Relaxed surfaces of CsBi8Nb16Ta28 (P4/mmm)

Miller indices refer to the conventional cell with roughly a = 6.8 Å, c = 25.6 Å. A slab's termination, or an adsorbate's site, needn't be the most stable one. Unless it was free, the lattice is the bulk crystal's, which may come from another functional.

A (112) slab (24 Bi, 3 Cs, 48 Nb and 84 Ta atoms), relaxed in r2SCAN with the first 110 atoms held:
159
Lattice="9.5772 0 0 0 27.6614 0 0 0 34.3643" pbc="T T F"
Ta 2.394 5.862 12.711
Ta 7.183 5.862 12.711
Ta 0 12.681 12.675
Ta 4.789 12.681 12.676
Bi 0 26.547 12.697
Bi 4.789 26.552 12.682
Ta 2.394 14.219 13.243
Ta 7.183 14.219 13.243
Nb 2.394 0.633 13.334
Nb 7.183 0.633 13.334
Ta 0 7.343 13.258
Ta 4.789 7.343 13.258
Nb 0 2.003 13.839
Nb 4.789 2.002 13.839
Ta 2.394 8.857 13.816
Ta 7.183 8.857 13.816
Nb 0 15.711 13.794
Nb 4.789 15.711 13.794
Cs 4.789 22.688 13.816
Nb 2.394 17.08 14.299
Nb 7.183 17.08 14.299
Ta 2.394 3.494 14.389
Ta 7.183 3.494 14.389
Ta 0 10.371 14.375
Ta 4.789 10.37 14.375
Ta 2.394 11.852 14.922
Ta 7.183 11.852 14.922
Bi 0 18.828 14.936
Bi 2.387 25.721 14.936
Bi 7.191 25.721 14.936
Ta 0 5.033 14.957
Ta 4.789 5.033 14.957
Bi 4.789 18.823 14.95
Ta 2.394 6.515 15.504
Ta 7.183 6.515 15.504
Ta 0 13.391 15.49
Ta 4.789 13.39 15.489
Nb 0 27.462 15.579
Nb 4.789 27.467 15.58
Nb 2.394 14.882 16.04
Nb 7.183 14.882 16.04
Nb 2.395 1.173 16.085
Nb 7.183 1.173 16.085
Ta 0 8.028 16.062
Ta 4.789 8.028 16.063
Nb 0 16.25 16.545
Nb 4.789 16.255 16.547
Ta 0 2.666 16.636
Ta 4.789 2.665 16.636
Ta 2.394 9.541 16.621
Ta 7.183 9.541 16.621
Ta 2.394 4.204 17.203
Ta 7.183 4.204 17.203
Ta 0 11.023 17.168
Ta 4.789 11.023 17.168
Bi 2.402 17.996 17.189
Bi 7.175 17.996 17.189
Bi 0 24.894 17.175
Bi 4.789 24.889 17.189
Ta 2.394 12.561 17.736
Ta 7.183 12.561 17.736
Ta 0 5.685 17.75
Ta 4.789 5.685 17.75
Nb 2.394 26.637 17.826
Nb 7.183 26.637 17.826
Nb 0 0.344 18.332
Nb 4.789 0.345 18.331
Ta 2.394 7.199 18.309
Ta 7.183 7.199 18.309
Nb 0 14.053 18.286
Nb 4.789 14.053 18.287
Cs 0 21.03 18.309
Nb 2.394 15.422 18.792
Nb 7.183 15.422 18.792
Ta 2.394 1.836 18.882
Ta 7.183 1.836 18.882
Ta 0 8.712 18.867
Ta 4.789 8.713 18.868
Ta 0 3.375 19.449
Ta 4.789 3.375 19.45
Ta 2.394 10.194 19.414
Ta 7.183 10.194 19.414
Bi 0 17.165 19.443
Bi 4.789 17.17 19.429
Bi 2.402 24.063 19.428
Bi 7.175 24.063 19.428
Ta 2.394 4.857 19.997
Ta 7.183 4.857 19.997
Ta 0 11.732 19.982
Ta 4.789 11.733 19.982
Nb 0 25.809 20.073
Nb 4.789 25.804 20.071
Nb 2.395 13.224 20.533
Nb 7.183 13.224 20.533
Ta 0 6.37 20.555
Ta 4.789 6.37 20.555
Nb 2.394 27.177 20.578
Nb 7.183 27.177 20.578
Nb 0 14.597 21.039
Nb 4.789 14.593 21.038
Ta 0 1.007 21.128
Ta 4.789 1.008 21.128
Ta 2.394 7.883 21.114
Ta 7.183 7.883 21.114
Ta 2.394 2.546 21.696
Ta 7.183 2.546 21.696
Ta 0 9.365 21.66
Ta 4.789 9.365 21.661
Bi 2.387 16.338 21.682
Bi 7.191 16.338 21.682
Bi 0 1.934 7.408
Bi 4.789 1.72 7.518
Cs 0 25.89 7.781
Nb 2.399 2.532 8.873
Nb 7.179 2.532 8.873
Nb 4.789 3.915 9.436
Nb 0 3.973 9.447
Ta 2.402 5.239 10.059
Ta 7.175 5.239 10.059
Bi 2.4 27.612 10.287
Bi 7.177 27.612 10.287
Ta 0 6.761 10.614
Ta 4.789 6.752 10.615
Nb 0 1.535 10.914
Nb 4.789 1.499 10.91
Ta 2.4 8.167 11.133
Ta 7.178 8.167 11.133
Nb 2.395 2.877 11.579
Nb 7.182 2.877 11.579
Ta 0 9.648 11.712
Ta 4.789 9.653 11.715
Ta 0 4.356 12.206
Ta 4.789 4.352 12.196
Ta 2.394 11.214 12.248
Ta 7.184 11.214 12.248
Ta 0 4.011 22.121
Ta 4.789 4.014 22.122
Ta 2.395 10.876 22.166
Ta 7.183 10.876 22.166
Ta 2.394 5.58 22.658
Ta 7.183 5.58 22.658
Nb 0 12.354 22.789
Nb 4.789 12.356 22.788
Ta 0 7.063 23.237
Ta 4.789 7.061 23.236
Nb 2.394 13.727 23.449
Nb 7.184 13.727 23.449
Ta 2.395 8.476 23.755
Ta 7.183 8.476 23.755
Bi 0 15.279 24.097
Bi 4.789 15.282 24.088
Ta 0 9.995 24.31
Ta 4.789 9.997 24.309
Nb 2.396 11.292 24.918
Nb 7.181 11.292 24.918
Nb 0 12.709 25.496
Nb 4.789 12.716 25.494
Bi 2.394 13.465 26.857
Bi 7.183 13.465 26.857

A (211) slab (32 Bi, 4 Cs, 64 Nb and 112 Ta atoms), relaxed in r2SCAN with the first 96 atoms held:
212
Lattice="15.1429 0 0 -6.0572 26.1267 0 0 0 30.2936" pbc="T T F"
Nb 6.057 6.464 12.496
Nb 13.629 6.463 12.496
Ta 3.029 19.267 12.527
Ta 10.6 19.267 12.527
Ta 0.757 11.209 12.705
Ta 8.329 11.209 12.705
Bi -2.279 24.232 12.707
Bi 5.298 24.233 12.717
Ta 3.029 16.07 12.9
Ta 10.6 16.07 12.9
Cs 6.057 1.404 13.087
Nb 0.757 8.001 13.079
Nb 8.328 8.001 13.079
Nb -2.271 20.935 13.094
Nb 5.3 20.935 13.094
Ta 3.029 12.865 13.274
Ta 10.6 12.865 13.274
Bi 0.76 4.703 13.457
Bi 8.336 4.704 13.466
Ta -2.272 17.727 13.469
Ta 5.3 17.727 13.469
Ta 3.029 9.668 13.647
Ta 10.6 9.668 13.647
Nb 0 22.471 13.677
Nb 7.571 22.472 13.677
Ta -2.271 14.555 13.839
Ta 5.3 14.555 13.839
Nb 3.029 6.639 14
Nb 10.6 6.635 14.001
Ta 0 19.443 14.031
Ta 7.571 19.443 14.031
Ta -2.272 11.384 14.209
Ta 5.3 11.384 14.209
Bi -5.298 24.407 14.206
Bi 2.279 24.408 14.216
Ta 0 16.246 14.404
Ta 7.571 16.245 14.404
Nb 5.3 8.176 14.583
Nb 12.872 8.176 14.583
Nb 2.271 21.11 14.598
Nb 9.843 21.11 14.599
Ta 0 13.04 14.778
Ta 7.571 13.041 14.778
Bi 5.298 4.88 14.975
Bi 12.864 4.879 14.966
Ta 2.272 17.902 14.973
Ta 9.843 17.902 14.973
Ta 0 9.843 15.151
Ta 7.571 9.843 15.151
Nb -3.029 22.647 15.181
Nb 4.543 22.651 15.181
Ta 2.271 14.731 15.343
Ta 9.843 14.731 15.343
Nb 0 6.815 15.504
Nb 7.571 6.814 15.504
Ta -3.029 19.618 15.535
Ta 4.543 19.618 15.535
Ta 2.272 11.56 15.713
Ta 9.843 11.56 15.713
Bi -0.76 24.584 15.725
Bi 6.807 24.583 15.715
Ta -3.029 16.421 15.908
Ta 4.543 16.421 15.908
Cs 0 1.755 16.095
Nb 2.271 8.352 16.087
Nb 9.843 8.352 16.088
Nb -0.757 21.286 16.102
Nb 6.815 21.286 16.102
Ta -3.029 13.217 16.282
Ta 4.543 13.216 16.282
Bi 2.279 5.055 16.475
Bi 9.845 5.054 16.465
Ta -0.757 18.078 16.477
Ta 6.814 18.078 16.477
Ta 4.543 10.019 16.655
Ta 12.114 10.019 16.655
Nb 1.514 22.823 16.685
Nb 9.086 22.822 16.685
Ta -0.757 14.906 16.847
Ta 6.814 14.906 16.847
Nb 4.543 6.986 17.009
Nb 12.114 6.99 17.009
Ta 1.514 19.794 17.039
Ta 9.086 19.794 17.039
Ta -0.757 11.735 17.217
Ta 6.814 11.735 17.217
Bi -3.779 24.759 17.224
Bi 3.788 24.758 17.215
Ta 1.514 16.596 17.412
Ta 9.086 16.597 17.412
Nb -0.757 8.527 17.591
Nb 6.815 8.527 17.591
Nb -3.786 21.461 17.606
Nb 3.786 21.461 17.607
Ta 1.514 13.392 17.786
Ta 9.086 13.392 17.786
Bi 6.898 22.656 7.423
Nb 6.55 20.194 8.825
Bi -3.527 22.999 8.774
Bi 3.758 22.973 8.777
Nb 9.036 21.774 9.144
Cs 11.972 0.219 9.217
Nb 1.257 21.389 9.249
Ta 6.782 17.21 9.331
Bi 6.965 5.14 9.572
Ta 6.826 14.093 9.686
Ta 9.023 18.849 9.684
Ta 1.389 18.718 9.826
Bi -0.758 7.799 10.031
Ta 9.031 15.731 10.035
Ta 6.82 10.941 10.059
Nb -3.835 20.393 10.081
Nb 3.663 20.381 10.118
Ta 1.476 15.702 10.208
Nb 6.643 7.893 10.271
Ta 9.019 12.567 10.391
Ta -3.848 17.314 10.548
Ta 3.782 17.311 10.501
Nb 5.999 22.162 10.473
Ta 1.498 12.565 10.55
Nb -1.603 21.986 10.616
Ta 9.024 9.357 10.774
Ta 1.546 9.464 10.871
Ta 3.727 14.218 10.897
Ta 11.296 14.227 10.943
Bi 0.725 23.764 10.883
Bi 8.387 23.9 11.037
Bi 4.035 4.984 11.123
Nb 9.037 6.342 11.118
Ta -1.563 19.013 11.076
Bi 11.535 5.005 11.222
Nb 1.537 6.392 11.168
Ta 3.791 11.093 11.235
Ta 6.063 19.066 11.19
Ta 11.247 11.107 11.272
Ta -1.571 15.89 11.444
Nb 11.382 7.962 11.539
Ta 6.06 15.892 11.508
Nb 3.742 7.938 11.595
Nb 0.746 20.678 11.648
Nb 8.316 20.765 11.568
Ta -1.574 12.711 11.817
Ta 6.055 12.725 11.863
Ta 8.344 17.558 12.031
Nb -4.473 22.326 11.997
Nb 3.046 22.324 11.97
Ta 0.759 17.524 12.068
Ta -1.599 9.671 12.165
Ta 6.062 9.556 12.285
Ta 0.782 14.38 12.399
Ta 8.339 14.387 12.388
Ta -3.792 18.241 17.903
Ta 3.772 18.244 17.923
Ta 1.505 10.248 18.099
Ta 9.085 10.262 18.098
Bi -0.758 5.388 18.205
Bi 6.853 5.384 18.158
Nb -1.49 22.955 18.207
Ta 3.779 15.086 18.295
Ta 11.348 15.099 18.278
Nb 6.084 23.107 18.336
Ta 6.058 19.932 18.401
Ta -1.451 19.93 18.5
Ta 3.786 11.944 18.643
Ta 11.36 11.965 18.606
Nb 1.485 7.188 18.702
Nb 9.084 7.204 18.727
Ta 6.063 16.763 18.808
Ta -1.446 16.774 18.868
Nb 11.358 8.834 19.042
Nb 3.777 8.769 19.088
Nb 0.789 21.505 19.127
Nb 8.444 21.542 19.093
Ta 6.065 13.598 19.181
Ta -1.462 13.591 19.252
Ta 0.83 18.374 19.407
Ta 8.354 18.398 19.446
Ta 6.043 10.431 19.532
Bi 8.305 24.471 19.524
Ta -1.478 10.493 19.617
Nb -4.385 22.909 19.578
Nb 3.044 23.134 19.587
Cs 8.992 1.718 19.681
Bi 3.75 5.658 19.748
Ta 0.819 15.259 19.747
Bi 0.471 24.388 19.666
Bi 11.395 5.759 19.818
Ta 8.394 15.278 19.796
Ta -4.457 20.014 19.758
Ta 3.065 20.093 19.879
Nb -1.455 7.595 20.149
Ta 0.794 12.205 20.147
Ta 10.653 16.912 20.114
Nb 6.052 7.416 20.226
Ta 8.367 12.202 20.171
Ta 3.087 16.934 20.279
Nb 5.449 21.609 20.417
Ta 10.676 13.803 20.48
Nb 0.841 9.14 20.585
Nb 8.452 9.188 20.571
Ta 5.304 18.556 20.605
Ta 3.11 13.772 20.66
Ta 10.74 10.811 20.875
Ta 3.074 10.717 20.995
Ta 5.312 15.424 20.993
Bi 5.113 24.324 21.164
Nb 10.739 8.1 21.436
Ta 5.375 12.308 21.374
Nb 3.083 7.873 21.537
Nb 5.365 9.312 21.841
Bi 0.486 6.619 22.007
Bi 8.208 6.655 21.979
